Relaxed crystal structures

Li2VBr4 (Cmmm), relaxed in r2SCAN+U:
{"group": "Cmmm", "cell": {"a": 7.788, "b": 10.991, "c": 3.834}, "sites": [["Li", "4e", 0.25, 0.25, 0], ["V", "2c", 0.5, 0, 0.5], ["Br", "4g", 0.2623, 0, 0], ["Br", "4j", 0, 0.2582, 0.5]]}

CsVBr3 (P63/mmc), relaxed in r2SCAN+U:
{"group": "P6_3/mmc", "cell": {"a": 7.664, "c": 6.389}, "sites": [["Cs", "2d", "1/3", "2/3", 0.75], ["V", "2a", 0, 0, 0], ["Br", "6h", 0.1598, 0.3196, 0.25]]}

K3VBr5 (P63/mcm), relaxed in r2SCAN+U:
{"group": "P6_3/mcm", "cell": {"a": 9.281, "c": 7.333}, "sites": [["K", "6g", 0.5807, 0, 0.25], ["V", "2b", 0, 0, 0], ["Br", "6g", 0.2161, 0, 0.25], ["Br", "4d", "1/3", "2/3", 0]]}

Cs2VBr4 (Imma), relaxed in r2SCAN+U:
{"group": "Imma", "cell": {"a": 7.903, "b": 6.103, "c": 21.934}, "sites": [["Cs", "4e", 0, 0.25, 0.1969], ["Cs", "4e", 0, 0.25, 0.6064], ["V", "4a", 0, 0, 0], ["Br", "4e", 0, 0.25, 0.9037], ["Br", "8i", 0.2396, 0.25, 0.0499], ["Br", "4d", 0.25, 0.25, 0.75]]}

Cs3V2Br7 (Cmmm), relaxed in r2SCAN+U:
{"group": "Cmmm", "cell": {"a": 17.857, "b": 6.253, "c": 7.643}, "sites": [["Cs", "2a", 0, 0, 0], ["Cs", "4h", 0.37, 0, 0.5], ["V", "4e", 0.25, 0.25, 0], ["Br", "2d", 0, 0, 0.5], ["Br", "4g", 0.3722, 0, 0], ["Br", "8o", 0.1912, 0, 0.2405]]}

Tl3VBr5 (P63/mcm), relaxed in r2SCAN+U:
{"group": "P6_3/mcm", "cell": {"a": 9.433, "c": 7.182}, "sites": [["Tl", "6g", 0.5781, 0, 0.25], ["V", "2b", 0, 0, 0], ["Br", "6g", 0.2145, 0, 0.25], ["Br", "4d", "1/3", "2/3", 0]]}

Rb3V2Br7 (Cmmm), relaxed in r2SCAN+U:
{"group": "Cmmm", "cell": {"a": 17.379, "b": 6.164, "c": 7.448}, "sites": [["Rb", "2a", 0, 0, 0], ["Rb", "4h", 0.3674, 0, 0.5], ["V", "4e", 0.25, 0.25, 0], ["Br", "2d", 0, 0, 0.5], ["Br", "4g", 0.3767, 0, 0], ["Br", "8o", 0.1897, 0, 0.2471]]}

Cs3V2Br7 (Cmmm), relaxed in r2SCAN:
{"group": "Cmmm", "cell": {"a": 17.859, "b": 6.19, "c": 7.646}, "sites": [["Cs", "2a", 0, 0, 0], ["Cs", "4h", 0.3699, 0, 0.5], ["V", "4e", 0.25, 0.25, 0], ["Br", "2d", 0, 0, 0.5], ["Br", "4g", 0.3716, 0, 0], ["Br", "8o", 0.1912, 0, 0.2396]]}
